Relaxed structures: Pm-3m BaSnO3(110) on P21/c Ca3WO6(10-1)

2 cells of BaSnO3(110) on 1 of Ca3WO6(10-1), with [1-10] along [010]; the film is strained by −0.3% and −3.4% in the plane and +1.3% along its normal. The learned potential PET-MAD placed the film on the substrate, for up to three pairs of terminations. DFT then relaxed up to 6 Å on each side of the interface, with the rest of the substrate held and the rest of the film rigid, and the same atoms of each slab alone.

The interface (14 Ba, 21 Ca, 84 O, 14 Sn and 7 W atoms), relaxed in r2SCAN+rVV10:
140
Lattice="5.8114 0 0 0 7.9672 0 0 0 53.76" pbc="T T F"
O 2.366 0.065 7.25
O 5.519 5.628 7.442
O 1.772 3.934 7.466
O 5.457 2.253 7.849
Ca 3.141 6.052 7.89
Ca 0.332 7.881 7.92
Ca 3.099 1.993 8.001
W 0.107 4.007 8.242
O 4.139 4.222 9.054
O 4.166 7.488 9.487
O 0.795 4.114 9.937
O 1.391 7.254 9.951
O 2.544 1.683 10.233
Ca 2.905 3.918 10.901
Ca 5.475 5.966 10.876
W 2.931 7.864 10.878
Ca 0.385 1.935 11.181
O 3.231 6.091 11.581
O 4.498 0.533 11.893
O 4.762 3.484 12.149
O 1.89 0.329 12.493
O 1.604 3.344 12.765
O 0.311 5.707 13.043
Ca 3.253 1.875 13.59
W 0 3.916 13.682
Ca 0 7.899 13.682
Ca 2.558 5.956 13.774
O 5.5 2.125 14.321
O 4.208 4.488 14.599
O 3.922 7.502 14.871
O 1.016 4.33 15.252
O 1.302 7.344 15.524
O 2.595 1.74 15.802
Ca 5.464 5.876 16.349
Ca 2.906 3.933 16.441
W 2.906 7.916 16.441
Ca 0.348 1.99 16.533
O 3.217 6.125 17.08
O 4.51 0.521 17.358
O 4.796 3.536 17.63
O 1.89 0.363 18.012
O 1.604 3.378 18.283
O 0.311 5.741 18.561
Ca 3.253 1.909 19.108
W 0 3.95 19.2
Ca 0 7.933 19.2
Ca 2.558 5.99 19.292
O 5.5 2.159 19.839
O 4.208 4.522 20.117
O 3.922 7.536 20.389
O 1.022 4.364 20.775
O 1.311 7.345 21.024
O 2.569 1.789 21.272
W 2.898 0.006 21.949
Ca 5.467 5.909 21.879
Ca 0.355 2.041 22.024
Ca 2.92 3.981 21.964
O 3.228 6.205 22.682
O 4.478 0.63 22.827
O 4.894 3.786 23.065
O 1.838 0.465 23.457
O 1.619 3.373 23.762
O 0.319 5.791 24.227
Ca 5.757 0.015 24.622
W 0.067 3.952 24.641
Ca 3.085 1.8 24.871
Ca 2.66 6.146 24.975
O 5.411 2.213 25.11
O 4.245 4.428 25.879
O 4.053 7.762 26.01
O 1.268 4.208 26.218
O 1.342 7.876 26.305
O 2.95 2.08 27.256
Sn 2.845 0.036 27.615
Sn 2.885 4.048 27.564
Ba 5.718 6.066 27.624
Ba 0.004 1.999 27.654
O 2.814 5.995 27.831
O 4.357 3.944 29.025
O 4.337 0.131 29.059
O 1.456 3.895 29.094
O 1.462 0.168 29.157
Sn 5.789 4.018 30.543
O 5.779 6.022 30.486
Sn 5.781 0.059 30.57
Ba 2.884 2.047 30.598
Ba 2.869 6.014 30.563
O 5.748 2.04 30.657
O 1.423 0.048 32.036
O 4.329 0.048 32.036
O 1.423 4.031 32.036
O 4.329 4.031 32.036
Sn 2.876 0.048 33.512
O 2.876 2.04 33.512
Ba 5.782 2.04 33.512
Sn 2.876 4.031 33.512
O 2.876 6.023 33.512
Ba 5.782 6.023 33.512
O 1.423 0.048 34.989
O 4.329 0.048 34.989
O 1.423 4.031 34.989
O 4.329 4.031 34.989
Sn 5.782 0.048 36.465
Ba 2.876 2.04 36.465
O 5.782 2.04 36.465
Sn 5.782 4.031 36.465
Ba 2.876 6.023 36.465
O 5.782 6.023 36.465
O 1.423 0.048 37.942
O 4.329 0.048 37.942
O 1.423 4.031 37.942
O 4.329 4.031 37.942
Sn 2.876 0.048 39.418
O 2.876 2.04 39.418
Ba 5.782 2.04 39.418
Sn 2.876 4.031 39.418
O 2.876 6.023 39.418
Ba 5.782 6.023 39.418
O 1.423 0.048 40.895
O 4.329 0.048 40.895
O 1.423 4.031 40.895
O 4.329 4.031 40.895
Ba 2.905 2.037 42.331
Ba 2.905 6.021 42.331
Sn 5.782 0.047 42.38
O 5.77 2.039 42.378
Sn 5.782 4.03 42.38
O 5.77 6.022 42.378
O 1.53 0.047 43.704
O 1.53 4.031 43.704
O 4.406 0.048 43.961
O 4.406 4.031 43.961
Sn 2.805 0.047 45.27
Sn 2.805 4.031 45.27
Ba 0.087 2.039 45.491
O 3.238 2.039 45.477
Ba 0.087 6.022 45.491
O 3.238 6.022 45.477
O 1.302 0.047 46.514
O 1.302 4.03 46.514

The strained slab of Pm-3m BaSnO3(110) alone (14 Ba, 42 O and 14 Sn atoms), relaxed in r2SCAN+rVV10:
70
Lattice="5.8114 0 0 0 7.9672 0 0 0 33.6" pbc="T T F"
O 1.308 0.053 6.752
O 1.308 4.04 6.752
Ba 0.07 2.047 7.749
O 3.206 2.047 7.814
Ba 0.07 6.03 7.757
O 3.207 6.03 7.824
Sn 2.792 0.056 8.002
Sn 2.792 4.038 8.002
O 4.391 0.058 9.307
O 4.391 4.035 9.307
O 1.514 0.057 9.563
O 1.514 4.037 9.563
Sn 5.77 0.056 10.88
Ba 2.894 2.047 10.925
O 5.763 2.047 10.902
Sn 5.77 4.038 10.88
Ba 2.894 6.03 10.924
O 5.762 6.031 10.895
O 1.414 0.056 12.369
O 4.32 0.056 12.369
O 1.414 4.039 12.369
O 4.32 4.039 12.369
Sn 2.867 0.056 13.845
O 2.867 2.047 13.845
Ba 5.773 2.047 13.845
Sn 2.867 4.039 13.845
O 2.867 6.031 13.845
Ba 5.773 6.031 13.845
O 1.414 0.056 15.322
O 4.32 0.056 15.322
O 1.414 4.039 15.322
O 4.32 4.039 15.322
Sn 5.773 0.056 16.798
Ba 2.867 2.047 16.798
O 5.773 2.047 16.798
Sn 5.773 4.039 16.798
Ba 2.867 6.031 16.798
O 5.773 6.031 16.798
O 1.414 0.056 18.275
O 4.32 0.056 18.275
O 1.414 4.039 18.275
O 4.32 4.039 18.275
Sn 2.867 0.056 19.751
O 2.867 2.047 19.751
Ba 5.773 2.047 19.751
Sn 2.867 4.039 19.751
O 2.867 6.031 19.751
Ba 5.773 6.031 19.751
O 1.414 0.056 21.228
O 4.32 0.056 21.228
O 1.414 4.039 21.228
O 4.32 4.039 21.228
Sn 5.774 0.055 22.713
Ba 2.897 2.045 22.664
O 5.762 2.047 22.711
Sn 5.774 4.038 22.713
Ba 2.897 6.029 22.664
O 5.762 6.03 22.711
O 1.522 0.055 24.037
O 1.522 4.039 24.037
O 4.397 0.056 24.294
O 4.397 4.039 24.294
Sn 2.796 0.055 25.603
Sn 2.796 4.038 25.603
Ba 0.079 2.047 25.825
O 3.23 2.047 25.81
Ba 0.079 6.03 25.825
O 3.23 6.03 25.81
O 1.294 0.054 26.847
O 1.294 4.038 26.847

The interface (14 Ba, 21 Ca, 84 O, 14 Sn and 7 W atoms), relaxed in r2SCAN+rVV10:
140
Lattice="5.8114 0 0 0 7.9672 0 0 0 53.76" pbc="T T F"
O 4.679 3.481 6.929
O 1.676 3.552 7.535
O 0.28 5.779 7.898
W 0.022 3.929 8.198
Ca 3.292 2.327 8.468
Ca 5.709 7.863 8.539
Ca 2.484 5.66 8.725
O 5.578 2.057 8.928
O 4.195 4.346 9.415
O 3.703 7.559 9.381
O 1.029 4.245 10.024
O 1.217 7.358 10.262
O 2.586 1.754 10.558
Ca 5.485 5.728 11.041
Ca 0.319 2.082 11.132
W 2.876 7.927 11.135
Ca 2.878 3.923 11.247
O 3.211 6.125 11.717
O 4.505 0.484 11.979
O 4.776 3.496 12.377
O 1.89 0.329 12.721
O 1.604 3.344 12.992
O 0.311 5.707 13.27
Ca 3.253 1.875 13.817
W 0 3.916 13.909
Ca 0 7.899 13.909
Ca 2.558 5.956 14.002
O 5.5 2.125 14.548
O 4.208 4.488 14.827
O 3.922 7.502 15.098
O 1.016 4.33 15.48
O 1.302 7.344 15.751
O 2.595 1.74 16.029
Ca 5.464 5.876 16.576
Ca 2.906 3.933 16.669
W 2.906 7.916 16.669
Ca 0.348 1.99 16.761
O 3.217 6.125 17.308
O 4.51 0.521 17.586
O 4.796 3.536 17.857
O 1.89 0.363 18.239
O 1.604 3.378 18.51
O 0.311 5.741 18.788
Ca 3.253 1.909 19.335
W 0 3.95 19.427
Ca 0 7.933 19.427
Ca 2.558 5.99 19.52
O 5.5 2.159 20.067
O 4.208 4.522 20.345
O 3.922 7.536 20.616
O 1.059 4.399 20.941
O 1.236 7.445 21.272
O 2.599 1.724 21.615
Ca 5.453 5.933 21.965
Ca 2.95 3.879 22.104
W 2.875 7.883 22.245
Ca 0.297 1.725 22.256
O 3.153 6.066 22.663
O 4.397 0.424 23.275
O 4.932 3.266 23.377
O 1.775 0.247 23.802
O 1.684 3.747 23.967
O 5.652 5.75 24.158
Ca 2.987 2.065 24.753
W 5.795 4.045 24.886
Ca 2.739 5.727 24.89
Ca 5.493 7.782 25.333
O 4.155 3.956 25.65
O 0.716 2.538 26.044
O 0.946 5.296 26.325
O 3.992 1.425 26.535
O 4.026 6.376 26.551
O 0.154 7.896 27.659
Sn 5.451 1.934 27.834
Sn 5.47 5.868 27.888
Ba 2.579 3.875 27.951
Ba 2.654 7.868 28.087
O 5.227 3.893 28.237
O 1.179 1.967 29.299
O 1.168 5.833 29.348
O 4.098 1.732 29.439
O 4.097 6.048 29.451
O 2.665 3.892 30.826
Sn 2.605 1.899 30.862
Ba 5.508 3.889 30.872
Sn 2.603 5.887 30.874
O 2.514 7.879 30.935
Ba 5.528 7.882 30.892
O 1.15 1.902 32.343
O 4.056 1.902 32.343
O 1.15 5.886 32.343
O 4.056 5.886 32.343
Sn 5.509 1.902 33.82
Ba 2.603 3.894 33.82
O 5.509 3.894 33.82
Sn 5.509 5.886 33.82
Ba 2.603 7.877 33.82
O 5.509 7.877 33.82
O 1.15 1.902 35.296
O 4.056 1.902 35.296
O 1.15 5.886 35.296
O 4.056 5.886 35.296
Sn 2.603 1.902 36.773
O 2.603 3.894 36.773
Ba 5.509 3.894 36.773
Sn 2.603 5.886 36.773
O 2.603 7.877 36.773
Ba 5.509 7.877 36.773
O 1.15 1.902 38.249
O 4.056 1.902 38.249
O 1.15 5.886 38.249
O 4.056 5.886 38.249
Sn 5.509 1.902 39.726
Ba 2.603 3.894 39.726
O 5.509 3.894 39.726
Sn 5.509 5.886 39.726
Ba 2.603 7.877 39.726
O 5.509 7.877 39.726
O 1.15 1.902 41.202
O 4.056 1.902 41.202
O 1.15 5.886 41.202
O 4.056 5.886 41.202
Ba 5.539 3.891 42.639
Ba 5.539 7.875 42.639
Sn 2.604 1.901 42.688
O 2.592 3.893 42.686
Sn 2.604 5.885 42.688
O 2.592 7.877 42.686
O 4.164 1.901 44.012
O 4.164 5.885 44.012
O 1.228 1.902 44.269
O 1.228 5.886 44.269
Sn 5.438 1.901 45.578
Sn 5.438 5.885 45.578
O 0.06 3.893 45.785
Ba 2.72 3.893 45.799
O 0.06 7.877 45.785
Ba 2.72 7.877 45.799
O 3.935 1.901 46.822
O 3.935 5.884 46.822
